Relaxed point defects in TlGaI4 (P21/c)

Each is one defect in a periodic cell, named by the atoms that it adds and removes. Nearby atoms may have rearranged, and its site needn't be the most stable one. Unless it was free, the lattice is the bulk crystal's, which may come from another functional.

One I vacancy (Ga8I31Tl8, charge +1), relaxed in r2SCAN+rVV10:
47
Lattice="7.9425 -7.7787 -0.0751 7.9425 7.7787 -0.0751 -1.6692 0 15.8493" pbc="T T T"
I 7.196 -2.146 0.336
I 7.237 5.631 0.489
I 12.882 1.206 1.163
I 4.728 1.208 1.289
Tl 9.561 0.143 2.026
Ga 5.548 -1.265 2.057
Ga 13.51 -1.115 2.073
I 11.555 -2.725 2.443
I 3.584 -2.814 2.456
Tl 1.423 0.011 2.607
I 8.115 -4.6 3.433
I 8.067 3.16 3.35
I 6.719 -0.671 4.24
I 14.611 -0.727 4.374
I 11.241 1.172 5.136
I 3.318 1.222 5.414
Tl 5.343 -3.825 5.611
Ga 9.324 2.819 5.566
Ga 9.331 -4.887 5.68
Tl 5.411 4.004 5.769
I 2.121 -2.652 6.481
I 10.087 -2.567 6.49
I 7.741 1.751 7.281
I 7.73 -5.913 7.391
I 6.336 -1.739 8.219
I 6.504 6.094 8.37
I 12.016 2.607 9.015
I 4.151 2.792 9.341
Tl 8.876 -3.613 9.745
Tl 8.79 3.787 9.934
Ga 4.834 -2.899 9.954
Ga 4.924 5.111 10.129
I 2.929 -1.217 10.404
I 10.945 -1.009 10.438
I 7.369 0.749 11.208
I 6.171 -3.363 12.113
I 6.248 4.908 12.31
I 10.46 2.702 13.102
Tl 4.781 -0.312 13.241
I 2.67 2.507 13.172
Ga 8.514 1.069 13.49
Tl 12.47 -0.096 13.723
I 9.221 -1.252 14.347
I 1.525 -1.428 14.4
Ga 1.521 1.038 14.891
I 6.865 2.083 15.175
I 7.174 -5.81 15.414

One I vacancy (Ga8I31Tl8, charge -1), relaxed in r2SCAN+rVV10:
47
Lattice="7.9425 -7.7787 -0.0751 7.9425 7.7787 -0.0751 -1.6692 0 15.8493" pbc="T T T"
I 7.156 -1.946 0.387
I 7.019 5.546 0.377
I 12.903 1.222 1.243
I 4.719 1.266 1.685
Ga 13.506 -1.113 2.116
Tl 1.487 -0.055 2.058
Tl 9.577 0.191 2.17
Ga 5.606 -1.074 2.252
I 11.509 -2.659 2.546
I 3.752 -2.789 2.632
I 8.421 -4.885 3.346
I 8.102 3.155 3.422
I 6.99 -0.869 4.392
I 6.832 6.946 4.399
I 11.337 1.255 5.225
Tl 6.021 -4.16 5.578
Ga 9.41 2.902 5.617
Ga 2.293 2.482 5.661
Tl 5.1 3.95 5.779
I 2.227 -2.595 6.55
I 9.997 -2.541 6.602
I 8.16 -6.212 7.336
I 7.806 1.805 7.312
I 6.231 -1.711 8.249
I 6.426 6.029 8.36
I 12.028 2.652 9.182
I 4.103 2.685 9.273
Tl 8.754 -3.844 9.561
Tl 8.779 3.796 9.921
Ga 4.773 -2.795 10.048
Ga 4.846 5.017 10.096
I 2.817 -1.163 10.479
I 10.875 -1.124 10.487
I 7.32 -6.928 11.318
I 7.345 0.776 11.277
I 6.06 -3.053 12.248
I 6.113 4.698 12.311
I 10.444 2.747 13.197
I 2.55 2.776 13.268
Tl 4.573 -0.061 13.428
Tl 12.552 -0.058 13.512
Ga 8.52 1.075 13.545
Ga 0.586 1.166 13.616
I 9.251 -1.223 14.394
I 1.337 -1.127 14.526
I 6.879 2.094 15.243
I 6.926 -5.608 15.279

One Ga vacancy (Ga7I32Tl8, charge -3), relaxed in r2SCAN+rVV10:
47
Lattice="7.9425 -7.7787 -0.0751 7.9425 7.7787 -0.0751 -1.6692 0 15.8493" pbc="T T T"
I 7.108 -2.071 0.409
I 6.987 5.553 0.424
I 4.849 1.245 1.324
I 12.764 1.209 1.25
Tl 1.552 0.059 1.595
Tl 9.517 0.011 1.8
Ga 13.418 -1.127 2.063
Ga 5.592 -1.057 2.175
I 11.478 -2.786 2.421
I 3.731 -2.744 2.668
I 8.212 3.098 3.33
I 8.055 -4.679 3.431
I 6.893 -0.726 4.372
I 6.722 6.965 4.372
I 11.361 1.183 5.226
I 3.308 1.141 5.286
Ga 9.368 -4.919 5.613
Ga 9.404 2.793 5.583
Tl 5.401 3.904 5.564
Tl 5.491 -3.79 5.759
I 10.226 -2.609 6.377
I 2.145 -2.671 6.509
I 7.81 1.719 7.286
I 7.877 -5.83 7.454
I 6.481 5.818 8.184
I 6.3 -1.669 8.359
I 12.128 2.662 9.067
I 4.049 2.637 9.287
Tl 8.866 3.606 10.044
Ga 4.767 -2.792 10.105
Ga 4.927 4.923 10.056
I 11.092 -1.09 10.421
I 2.736 -1.269 10.459
Tl 8.924 -4.026 10.862
I -0.275 0.828 11.124
I 7.335 0.636 11.314
I 6.405 4.663 12.12
I 5.87 -3.144 12.378
I 10.566 2.553 13.112
Tl 13.812 0.179 13.478
Ga 8.558 1.022 13.536
I 2.839 3.103 13.458
Tl 3.706 0.067 13.717
I 9.177 -1.268 14.447
I 0.911 -1.366 14.682
I 6.946 2.162 15.194
I 7.166 -5.34 15.403

One Ga vacancy (Ga7I32Tl8, charge -2, atomic moments summing to 0.7 μB), loosely relaxed in r2SCAN+rVV10:
47
Lattice="7.9425 -7.7787 -0.0751 7.9425 7.7787 -0.0751 -1.6692 0 15.8493" pbc="T T T"
I 7.103 -2.222 0.394
I 7.079 5.637 0.43
I 4.984 1.174 1.337
I 12.808 1.263 1.273
Tl 1.695 0.082 1.602
Tl 9.535 0.014 1.772
Ga 13.502 -1.065 2.088
Ga 5.634 -1.161 2.197
I 11.561 -2.727 2.441
I 3.648 -2.703 2.667
I 8.207 3.069 3.349
I 8.088 -4.689 3.375
I 6.928 -0.806 4.379
I 6.805 6.992 4.39
I 11.308 1.135 5.245
I 3.336 1.113 5.262
Tl 5.415 3.914 5.501
Ga 9.375 -4.979 5.571
Ga 9.371 2.766 5.618
Tl 5.438 -3.845 5.779
I 10.211 -2.701 6.419
I 2.123 -2.696 6.545
I 7.751 1.723 7.318
I 7.84 -5.926 7.371
I 6.372 5.781 8.228
I 6.351 -1.773 8.395
I 12.038 2.624 9.102
I 3.947 2.601 9.446
Ga 4.763 -2.856 10.115
Tl 8.744 3.676 10.104
Ga 4.778 4.953 10.079
I 10.901 -1.092 10.376
Tl 8.73 -4.017 10.451
I 2.785 -1.277 10.484
I -0.289 0.786 11.069
I 7.255 0.684 11.329
I 6.155 4.759 12.232
I 5.915 -3.174 12.384
I 10.502 2.625 13.129
Ga 8.497 1.097 13.533
I 2.566 3.032 13.451
Tl 14.035 0.348 13.552
Tl 3.871 -0.046 13.726
I 9.165 -1.168 14.477
I 0.993 -1.312 14.634
I 6.865 2.185 15.205
I 7.872 -5.027 15.275

One Tl vacancy (Ga8I32Tl7, charge -1), relaxed in r2SCAN+rVV10:
47
Lattice="7.9425 -7.7787 -0.0751 7.9425 7.7787 -0.0751 -1.6692 0 15.8493" pbc="T T T"
I 7.299 -2.15 0.434
I 7.196 5.612 0.402
I 4.966 1.193 1.22
I 12.856 1.194 1.218
Ga 5.639 -1.088 2.119
Ga 13.6 -1.117 2.068
Tl 9.616 0.052 2.138
I 11.626 -2.761 2.436
I 3.712 -2.706 2.514
I 8.16 -4.712 3.414
I 8.159 3.12 3.386
I 6.879 -0.737 4.359
I 6.825 7.01 4.385
I 11.307 1.167 5.245
I 3.415 1.168 5.361
Tl 5.466 -3.784 5.469
Ga 9.409 -4.996 5.622
Ga 9.379 2.825 5.622
Tl 5.41 4.004 5.583
I 2.19 -2.663 6.546
I 10.126 -2.669 6.48
I 7.791 -5.994 7.367
I 7.78 1.793 7.354
I 6.427 -1.804 8.319
I 6.425 5.98 8.338
I 12.022 2.661 9.195
I 4.087 2.668 9.28
Tl 8.78 -3.974 10.029
Tl 8.797 3.828 10.019
Ga 4.832 -2.797 10.068
Ga 4.828 4.983 10.086
I 2.91 -1.13 10.403
I 10.846 -1.139 10.384
I 7.32 -6.984 11.305
I 7.32 0.798 11.317
I 6.05 -3.077 12.311
I 6.07 4.693 12.313
I 2.525 2.741 13.25
I 10.509 2.741 13.172
Ga 8.577 1.088 13.536
Tl 12.586 -0.055 13.614
Ga 0.6 1.062 13.637
Tl 4.574 -0.05 13.731
I 1.375 -1.27 14.353
I 9.29 -1.231 14.355
I 6.981 -5.787 15.342
I 7.005 2.104 15.29

One interstitial I atom (Ga8I33Tl8, charge +1), loosely relaxed in r2SCAN+rVV10:
49
Lattice="7.9425 -7.7787 -0.0751 7.9425 7.7787 -0.0751 -1.6692 0 15.8493" pbc="T T T"
I 7.387 -2.084 0.214
I 7.304 5.642 0.406
I 13.038 1.217 1.216
I 4.99 1.237 1.257
Tl 9.851 0.166 1.846
Ga 5.753 -1.105 1.875
Tl 1.71 -0.038 2.031
Ga 13.668 -1.117 2.077
I 3.862 -2.784 2.336
I 11.713 -2.738 2.454
I 8.208 -4.697 3.365
I 8.17 3.043 3.377
I 7.225 -0.871 4.082
I 6.946 6.938 4.393
I 11.464 1.187 5.145
I 4.652 0.306 5.225
Tl 5.144 -3.495 5.513
Ga 9.407 2.641 5.582
Tl 5.51 3.931 5.74
Ga 8.905 -4.614 5.785
I 2.192 0.881 6.437
I 10.085 -2.528 6.536
I 9.999 4.954 6.541
I 7.89 1.58 7.343
I 7.144 -5.561 7.412
I 6.392 6.068 8.302
I 6.328 -1.753 8.393
I 11.895 2.628 9.307
I 4.143 2.737 9.259
Tl 8.708 3.793 10.027
Ga 4.749 -2.827 10.108
Ga 4.855 5.046 10.104
Tl 8.767 -3.868 10.193
I 10.851 -1.106 10.415
I 2.82 -1.164 10.461
I 7.336 -6.953 11.314
I 7.369 0.759 11.297
I 6.038 -3.095 12.314
I 6.102 4.728 12.316
I 10.481 2.798 13.221
I 2.539 2.809 13.262
Tl 4.608 -0.01 13.438
Tl 12.557 -0.022 13.511
Ga 8.57 1.123 13.535
Ga 0.636 1.118 13.614
I 9.327 -1.175 14.402
I 1.368 -1.189 14.454
I 6.918 2.135 15.22
I 6.994 -5.666 15.302

One interstitial I atom (Ga8I33Tl8, charge -1), relaxed in r2SCAN+rVV10:
49
Lattice="7.9425 -7.7787 -0.0751 7.9425 7.7787 -0.0751 -1.6692 0 15.8493" pbc="T T T"
I 7.391 -2.131 0.267
I 7.299 5.676 0.354
I 5.144 1.273 0.957
I 13.062 1.263 1.208
Ga 5.769 -1.023 1.91
Tl 9.785 0.123 1.955
Tl 1.738 0.252 2.049
Ga 13.729 -1.059 2.077
I 3.753 -2.613 2.173
I 11.769 -2.663 2.505
I 8.19 3.074 3.249
I 8.166 -4.79 3.487
I 7.074 -0.748 4.104
I 7.094 6.946 4.343
I 3.669 1.471 4.546
I 11.43 1.117 5.06
Tl 5.266 -3.444 5.238
Ga 9.427 2.66 5.453
Ga 9.35 -5.359 5.838
Tl 5.488 4.003 5.79
I 10.015 4.958 6.404
I 10.114 -2.919 6.531
I 6.882 -5.41 7.149
I 7.891 1.533 7.171
I 2.027 0.651 7.803
I 6.021 -1.59 8.232
I 6.459 6.342 8.305
I 4.621 2.822 9.24
I 11.813 2.615 9.343
Tl 8.986 -4.263 9.591
Tl 8.622 3.829 9.703
Ga 4.772 -2.85 10.065
Ga 5.045 5.182 10.098
I 10.869 -1.232 10.44
I 2.784 -1.383 10.795
I 7.312 -6.902 11.248
I 7.546 0.831 11.276
I 6.307 -3.029 12.113
I 6.281 4.86 12.328
I 2.647 2.766 13.025
I 10.634 2.854 13.29
Tl 4.697 -0.054 13.523
Tl 12.633 0.01 13.505
Ga 0.675 1.187 13.501
Ga 8.729 1.161 13.521
I 9.412 -1.162 14.392
I 1.34 -1.099 14.437
I 7.088 -5.513 15.18
I 7.046 2.153 15.182

One interstitial I atom (Ga8I33Tl8, charge -2, atomic moments summing to 0.7 μB), relaxed in r2SCAN+rVV10:
49
Lattice="7.9425 -7.7787 -0.0751 7.9425 7.7787 -0.0751 -1.6692 0 15.8493" pbc="T T T"
I 7.344 -2.059 0.191
I 7.296 5.675 0.37
I 5.175 1.324 0.924
I 13.014 1.228 1.181
Ga 5.767 -0.971 1.904
Tl 9.775 0.104 1.977
Ga 13.727 -1.063 2.093
I 3.742 -2.539 2.176
Tl 1.724 0.421 2.185
I 11.768 -2.669 2.536
I 8.119 -4.616 3.222
I 8.22 3.11 3.257
I 7.138 -0.736 4.066
I 7.092 7.011 4.35
I 3.826 1.341 4.569
I 11.418 1.111 5.04
Tl 5.407 -3.53 5.134
Ga 9.441 2.686 5.466
Ga 9.302 -5.475 5.768
Tl 5.324 3.993 5.809
I 10.083 4.958 6.428
I 10.089 -2.873 6.517
I 6.79 -5.465 7.197
I 7.889 1.53 7.155
I 2.071 0.609 7.975
I 5.937 -1.605 8.232
I 6.505 6.341 8.315
I 4.645 2.833 9.245
Tl 9.003 -4.339 9.425
I 11.747 2.572 9.411
Tl 8.602 3.83 9.655
Ga 4.741 -2.891 10.079
Ga 5.087 5.186 10.1
I 10.908 -1.242 10.478
I 2.754 -1.508 10.951
I 7.288 -6.905 11.256
I 7.578 0.831 11.273
I 6.334 -3.031 12.086
I 6.318 4.839 12.34
I 2.632 2.784 13.002
I 10.653 2.832 13.337
Tl 4.682 -0.031 13.512
Tl 12.659 -0.009 13.505
Ga 8.744 1.142 13.533
Ga 0.652 1.22 13.499
I 9.404 -1.193 14.38
I 1.311 -1.049 14.483
I 7.073 -5.48 15.176
I 7.062 2.143 15.189

One interstitial Ga atom (Ga9I32Tl8, charge +3), loosely relaxed in r2SCAN+rVV10:
49
Lattice="7.9425 -7.7787 -0.0751 7.9425 7.7787 -0.0751 -1.6692 0 15.8493" pbc="T T T"
I 7.001 -2.193 0.201
I 7.221 5.527 0.387
I 4.832 1.093 1.173
I 12.814 1.081 1.228
Tl 9.539 -0.267 1.619
Tl 1.515 -0.088 1.942
Ga 13.776 -1.089 2.09
Ga 5.612 -1.414 2.153
I 11.809 -2.964 2.542
I 3.59 -2.878 2.54
I 8.269 -4.684 3.315
Ga 5.146 2.598 3.251
I 7.681 3.082 3.468
I 6.88 -0.85 4.261
I 6.877 7.089 4.434
I 11 1.272 4.887
I 3.761 1.49 5.181
Ga 9.43 -4.671 5.558
Tl 5.334 -3.984 5.9
Ga 9.252 2.786 5.877
I 2.016 -2.628 6.447
I 10.13 -2.39 6.381
Tl 5.478 4.389 6.352
I 8.307 -6.094 7.315
I 7.639 1.745 7.471
I 6.472 -1.853 8.309
I 6.573 6.256 8.621
I 12.021 2.639 9.01
I 4.137 2.872 9.229
Ga 4.792 -2.832 9.988
Tl 8.795 -3.903 10.209
Ga 4.893 5.118 10.239
I 2.883 -1.136 10.302
Tl 8.808 3.786 10.273
I 10.864 -1.074 10.484
I 7.395 0.705 11.306
I 7.377 -6.964 11.396
I 5.952 -3.177 12.25
I 6.112 4.646 12.434
Tl 4.604 -0.065 13.185
I 10.483 2.7 13.261
I 2.594 2.821 13.307
Tl 12.571 -0.063 13.475
Ga 8.567 1.023 13.565
Ga 0.647 1.192 13.669
I 9.22 -1.324 14.402
I 1.394 -1.125 14.545
I 6.931 -5.616 15.299
I 6.923 2.012 15.303

One interstitial Ga atom (Ga9I32Tl8, charge +1), relaxed in r2SCAN+rVV10:
49
Lattice="7.9425 -7.7787 -0.0751 7.9425 7.7787 -0.0751 -1.6692 0 15.8493" pbc="T T T"
I 7.154 -2.123 0.218
I 7.315 5.628 0.414
I 4.913 1.275 1.207
I 12.881 1.098 1.344
Tl 9.702 -0.191 1.75
Ga 5.657 -1.093 1.986
Ga 13.675 -1.21 2.125
Tl 1.581 0.073 2.2
I 11.753 -2.902 2.486
I 3.747 -2.677 2.483
I 8.736 2.987 3.114
I 8.051 -4.652 3.366
Ga 5.866 2.256 3.895
I 6.927 -0.68 4.2
I 6.997 6.791 4.421
I 11.455 1.067 5.444
I 3.2 1.172 5.444
Ga 9.2 -4.911 5.64
Ga 9.54 2.761 5.573
Tl 5.388 -3.794 5.685
Tl 5.098 4.265 6.144
I 2.196 -2.681 6.493
I 9.819 -2.567 6.484
I 7.667 1.875 7.1
I 7.639 -5.957 7.371
I 6.293 -1.697 8.319
I 6.469 6.131 8.496
I 11.973 2.685 9.183
I 4.091 2.774 9.236
Tl 8.743 3.76 10.032
Tl 8.691 -3.883 10.051
Ga 4.72 -2.762 10.051
Ga 4.843 5.05 10.18
I 2.755 -1.139 10.399
I 10.833 -1.112 10.445
I 7.371 0.739 11.235
I 7.256 -6.938 11.363
I 5.98 -3.072 12.272
I 6.091 4.657 12.373
I 10.464 2.73 13.207
I 2.494 2.808 13.217
Tl 4.551 -0.026 13.336
Ga 8.547 1.054 13.495
Tl 12.547 -0.059 13.552
Ga 0.589 1.137 13.635
I 9.267 -1.256 14.375
I 1.367 -1.157 14.477
I 6.892 2.02 15.203
I 6.934 -5.652 15.312

One interstitial Ga atom (Ga9I32Tl8, charge +2, atomic moments summing to 0.7 μB), relaxed in r2SCAN+rVV10:
49
Lattice="7.9425 -7.7787 -0.0751 7.9425 7.7787 -0.0751 -1.6692 0 15.8493" pbc="T T T"
I 7.076 -2.108 0.258
I 7.314 5.633 0.379
I 12.913 1.109 1.253
I 4.874 1.274 1.322
Tl 9.748 -0.175 1.719
Ga 5.54 -1.2 2.027
Ga 13.683 -1.186 2.09
Tl 1.473 0.085 2.052
I 11.811 -2.926 2.495
I 3.603 -2.736 2.549
I 8.252 3.111 3.274
I 8.05 -4.58 3.383
Ga 5.687 1.977 3.884
I 6.805 -0.65 4.266
I 6.933 6.96 4.407
I 11.281 1.111 5.188
I 3.269 1.148 5.354
Ga 9.291 -4.824 5.592
Ga 9.403 2.773 5.641
Tl 5.346 -3.965 5.912
Tl 5.343 4.244 6.097
I 10.054 -2.531 6.397
I 2.119 -2.685 6.525
I 7.668 1.792 7.236
I 7.879 -5.971 7.383
I 6.391 -1.734 8.323
I 6.481 6.145 8.462
I 12.046 2.657 9.097
I 4.114 2.779 9.187
Ga 4.782 -2.792 10.024
Tl 8.753 -3.898 10.132
Tl 8.782 3.752 10.102
Ga 4.852 5.047 10.152
I 2.818 -1.169 10.39
I 10.851 -1.109 10.428
I 7.382 0.728 11.253
I 7.332 -6.981 11.362
I 5.995 -3.112 12.262
I 6.103 4.653 12.345
I 10.466 2.735 13.193
Tl 4.594 -0.017 13.253
I 2.566 2.843 13.259
Tl 12.548 -0.051 13.502
Ga 8.546 1.064 13.516
Ga 0.621 1.212 13.637
I 9.242 -1.259 14.39
I 1.411 -1.051 14.58
I 6.907 2.039 15.24
I 6.922 -5.56 15.259

One interstitial Tl atom (Ga8I32Tl9, charge +3), relaxed in r2SCAN+rVV10:
49
Lattice="7.9425 -7.7787 -0.0751 7.9425 7.7787 -0.0751 -1.6692 0 15.8493" pbc="T T T"
I 7.238 -2.204 0.134
I 7.064 6.017 0.08
I 5.099 1.298 1.237
I 12.829 1.533 1.221
Tl 9.881 -0.101 1.561
Tl 1.839 0.195 1.664
Ga 5.731 -1.073 1.758
Ga 13.628 -0.771 1.946
I 11.979 -2.628 2.614
Tl 8.628 4.492 2.553
I 3.974 -2.553 2.827
I 7.749 -4.146 3.635
I 7.532 -1.232 4.064
I 7.451 1.736 4.118
I 7.203 7.326 4.092
I 3.085 1.355 4.907
I 11.375 0.868 5.125
Ga 9.294 -4.823 5.796
Ga 9.401 2.179 5.989
I 9.629 4.717 6.027
Tl 5.105 -4.066 6.193
Tl 5.357 3.647 6.369
I 10.167 -2.608 6.613
I 7.752 -6.008 7.403
I 8.164 1.37 7.99
I 6.379 -1.814 8.334
I 6.346 6.087 8.376
I 11.873 2.7 9.189
I 4.083 2.679 9.345
Ga 4.748 -2.768 10.062
Ga 4.746 5.062 10.118
Tl 8.722 -3.896 10.153
I 10.734 -1.085 10.331
Tl 8.655 4.011 10.298
I 2.863 -1.069 10.366
I 7.448 -6.987 11.246
I 7.224 0.891 11.464
I 6.007 -3.104 12.26
I 5.952 4.807 12.358
Tl 12.517 0.267 13.052
I 10.403 2.986 13.223
I 2.565 2.851 13.298
Tl 4.546 -0.004 13.378
Ga 0.655 1.175 13.574
Ga 8.537 1.285 13.622
I 9.355 -1.046 14.363
I 1.34 -1.153 14.469
I 6.922 -5.573 15.169
I 6.914 2.286 15.369

One interstitial Tl atom (Ga8I32Tl9, charge +1), loosely relaxed in r2SCAN+rVV10:
49
Lattice="7.9425 -7.7787 -0.0751 7.9425 7.7787 -0.0751 -1.6692 0 15.8493" pbc="T T T"
I 7.297 -1.994 0.378
I 6.957 5.608 0.39
Tl 10.431 -3.843 0.454
I 4.957 1.259 1.298
I 12.849 1.347 1.32
Tl 1.666 -0.059 2.121
Ga 5.694 -1.05 2.184
Ga 13.675 -0.907 2.172
Tl 9.612 0.334 2.233
I 3.784 -2.725 2.519
I 11.732 -2.346 3.114
I 8.219 -4.61 3.309
I 8.153 3.197 3.478
I 6.923 -0.72 4.395
I 7.144 7.07 4.362
I 3.31 1.061 5.286
I 11.354 1.186 5.297
Ga 9.356 -5.027 5.592
Tl 5.411 -3.744 5.672
Ga 9.422 2.833 5.691
Tl 5.433 3.741 5.891
I 10.056 -2.761 6.556
I 2.203 -2.645 6.619
I 7.678 -6.002 7.27
I 7.881 1.723 7.424
I 6.419 5.937 8.33
I 6.402 -1.757 8.366
I 12.048 2.665 9.203
I 4.098 2.566 9.251
Tl 8.729 -4.004 9.91
Ga 4.799 4.906 10.035
Ga 4.827 -2.802 10.107
Tl 8.804 3.812 10.071
I 10.783 -1.22 10.261
I 2.891 -1.153 10.486
I 7.31 -7.067 11.219
I 7.338 0.766 11.333
I 6.086 -3.086 12.33
I 5.989 4.587 12.291
Tl 12.414 -0.242 13.191
I 10.525 2.764 13.188
I 2.325 2.755 13.311
Tl 4.559 -0.02 13.494
Ga 0.464 0.976 13.573
Ga 8.525 1.214 13.555
I 9.312 -1.112 14.385
I 1.296 -1.259 14.468
I 6.53 -6.017 15.132
I 6.929 2.179 15.3

One interstitial Tl atom (Ga8I32Tl9, charge +2, atomic moments summing to 0.7 μB), relaxed in r2SCAN+rVV10:
49
Lattice="7.9425 -7.7787 -0.0751 7.9425 7.7787 -0.0751 -1.6692 0 15.8493" pbc="T T T"
I 6.675 5.723 0.016
I 7.281 -2.01 0.301
I 4.969 1.32 1.333
I 12.813 1.325 1.404
Tl 9.668 -0.031 1.905
Ga 13.398 -1.057 2.031
Tl 8.95 4.966 1.999
Ga 5.852 -0.938 2.112
Tl 1.807 0.471 2.085
I 4.101 -2.828 2.597
I 11.569 -2.746 2.579
I 8.174 -4.733 3.408
I 7.885 2.605 3.649
I 7.046 6.769 4.148
I 7.029 -0.884 4.38
I 11.327 0.969 5.337
I 3.396 1.054 5.314
Ga 9.41 -5.079 5.661
Ga 9.444 2.597 5.844
Tl 5.48 -4.033 5.914
Tl 5.328 3.87 6.027
I 10.066 5.023 6.265
I 10.057 -2.757 6.516
I 7.824 -6.174 7.345
I 7.83 1.676 7.559
I 6.41 -1.799 8.355
I 6.374 6.062 8.382
I 11.954 2.687 9.183
I 4.107 2.668 9.28
Tl 8.746 -3.993 9.986
Ga 4.793 -2.789 10.086
Ga 4.746 5.023 10.08
Tl 8.72 3.909 10.16
I 10.712 -1.138 10.309
I 2.876 -1.105 10.412
I 7.4 -6.983 11.292
I 7.273 0.882 11.436
I 6.051 -3.081 12.3
I 5.976 4.782 12.317
Tl 12.466 0.199 13.05
I 2.47 2.848 13.336
I 10.42 2.963 13.277
Tl 4.489 -0.017 13.408
Ga 8.523 1.272 13.632
Ga 0.56 1.169 13.655
I 9.277 -1.038 14.454
I 1.269 -1.133 14.579
I 6.801 -5.658 15.264
I 6.896 2.28 15.372

I in place of one Ga atom (Ga7I33Tl8, charge +2), relaxed in r2SCAN+rVV10:
48
Lattice="7.9425 -7.7787 -0.0751 7.9425 7.7787 -0.0751 -1.6692 0 15.8493" pbc="T T T"
I 7.222 -2.21 0.45
I 7.239 5.727 0.53
I 4.745 1.082 1.082
I 12.809 1.275 1.352
Ga 5.555 -1.159 2.091
Ga 13.567 -1.031 2.191
Tl 9.553 0.103 2.217
I 3.625 -2.778 2.527
I 11.662 -2.717 2.502
Tl 1.601 0.098 2.491
I 8.178 -4.59 3.415
I 8.113 3.19 3.425
I 6.76 -0.679 4.303
I 6.832 7.102 4.505
I 11.319 1.217 5.261
I 3.458 1.284 5.336
Ga 9.456 -4.845 5.62
Tl 5.447 -3.759 5.569
Ga 9.376 2.842 5.633
Tl 5.45 4.039 5.61
I 10.142 -2.512 6.41
I 2.148 -2.64 6.635
I 7.859 -5.931 7.325
I 7.794 1.796 7.363
I 6.691 -1.904 8.345
I 6.382 6.573 8.837
I 4.3 2.947 9.028
I 12.106 2.607 9.243
Tl 9.021 3.934 9.78
Tl 8.884 -4.058 9.943
Ga 5.066 -2.882 10.06
Ga 4.626 5.142 10.237
I 3.258 -1.079 10.365
I 10.582 -1.098 10.483
I -0.501 0.164 11.314
I 7.361 0.97 11.343
I 6.297 -3.313 12.29
I 5.756 4.618 12.493
I 3.119 2.67 12.981
I 10.5 2.833 13.373
Tl 4.858 -0.363 13.528
Ga 8.438 1.188 13.648
Tl 12.319 -0.134 13.811
I 0.863 0.92 13.916
I 1.603 -1.996 14.007
I 9.128 -1.125 14.514
I 6.855 2.205 15.351
I 6.529 -5.799 15.517

I in place of one Ga atom (Ga7I33Tl8, charge -2), loosely relaxed in r2SCAN+rVV10:
48
Lattice="7.9425 -7.7787 -0.0751 7.9425 7.7787 -0.0751 -1.6692 0 15.8493" pbc="T T T"
I 7.279 -1.996 0.5
I 7.129 5.657 0.493
I 12.682 1.218 1.256
I 4.986 1.303 1.349
Ga 13.446 -1.079 2.087
Tl 9.516 0.103 2.117
Ga 5.63 -1.022 2.192
Tl 1.479 0.236 2.188
I 11.52 -2.741 2.449
I 3.664 -2.621 2.572
I 8.148 3.157 3.391
I 7.996 -4.593 3.514
I 14.635 -0.75 4.354
I 6.814 -0.707 4.457
I 3.298 1.215 5.306
I 11.326 1.235 5.253
Ga 9.389 2.875 5.619
Ga 9.349 -4.86 5.687
Tl 5.391 3.944 5.724
Tl 5.447 -3.758 5.878
I 10.196 -2.547 6.426
I 2.142 -2.566 6.472
I 7.844 1.817 7.37
I 7.891 -5.83 7.514
I 6.537 5.929 8.236
I 6.469 -1.663 8.377
I 4.137 -4.952 9.091
I 4.144 2.728 9.205
Tl 8.886 3.875 10.017
Ga 4.797 -2.649 10.059
Ga 4.976 4.987 10.076
I 2.828 -1.012 10.327
I 11.074 -1.079 10.38
Tl 8.854 -4.056 10.759
I 7.337 -6.889 11.086
I 7.179 0.752 11.34
I 6.414 4.705 12.188
I 5.825 -3.06 12.356
I 10.656 2.221 12.813
Tl 13.208 -0.005 13.274
I 2.861 3.06 13.306
Ga 8.548 0.902 13.503
Tl 4.291 0.255 13.607
I 1.953 -2.445 14.226
I 9.212 -1.38 14.342
I 0.527 -0.065 14.747
I 7.148 2.163 15.267
I 6.839 -5.426 15.432

I in place of one Ga atom (Ga7I33Tl8, charge +3, atomic moments summing to 0.7 μB), loosely relaxed in r2SCAN+rVV10:
48
Lattice="7.9425 -7.7787 -0.0751 7.9425 7.7787 -0.0751 -1.6692 0 15.8493" pbc="T T T"
I 7.267 -2.16 0.448
I 7.187 5.701 0.481
I 4.71 1.068 1.089
I 13.073 1.37 1.339
Ga 5.551 -1.182 2.082
Ga 13.623 -1.053 2.212
Tl 9.443 0.14 2.224
I 3.639 -2.825 2.485
I 11.622 -2.591 2.526
Tl 1.662 0.062 2.655
I 8.036 3.224 3.393
I 8.278 -4.558 3.453
I 6.752 -0.684 4.297
I 6.841 7.105 4.529
I 11.32 1.248 5.105
I 3.481 1.27 5.432
Tl 5.488 -3.763 5.561
Ga 9.379 2.861 5.551
Ga 9.479 -4.846 5.69
Tl 5.456 4.039 5.677
I 10.152 -2.512 6.495
I 2.167 -2.625 6.558
I 7.831 -5.964 7.328
I 7.852 1.764 7.305
I 6.659 -1.879 8.343
I 6.342 6.529 8.863
I 4.272 2.863 9.062
I 12.1 2.608 9.234
Tl 9.028 3.977 9.613
Tl 8.812 -4.05 9.871
Ga 5.044 -2.877 10.055
Ga 4.489 5.144 10.098
I 3.241 -1.073 10.384
I 10.498 -1.078 10.44
I 7.394 1.072 11.333
I -0.486 0.063 11.436
I 6.289 -3.305 12.291
I 5.489 4.572 12.508
I 3.196 2.781 13.074
I 10.575 2.869 13.403
Tl 4.912 -0.377 13.486
Tl 12.35 -0.135 13.721
Ga 8.41 1.226 13.657
I 0.94 0.839 13.891
I 1.726 -2.218 13.996
I 9.177 -1.045 14.529
I 6.887 2.298 15.352
I 6.319 -5.971 15.697
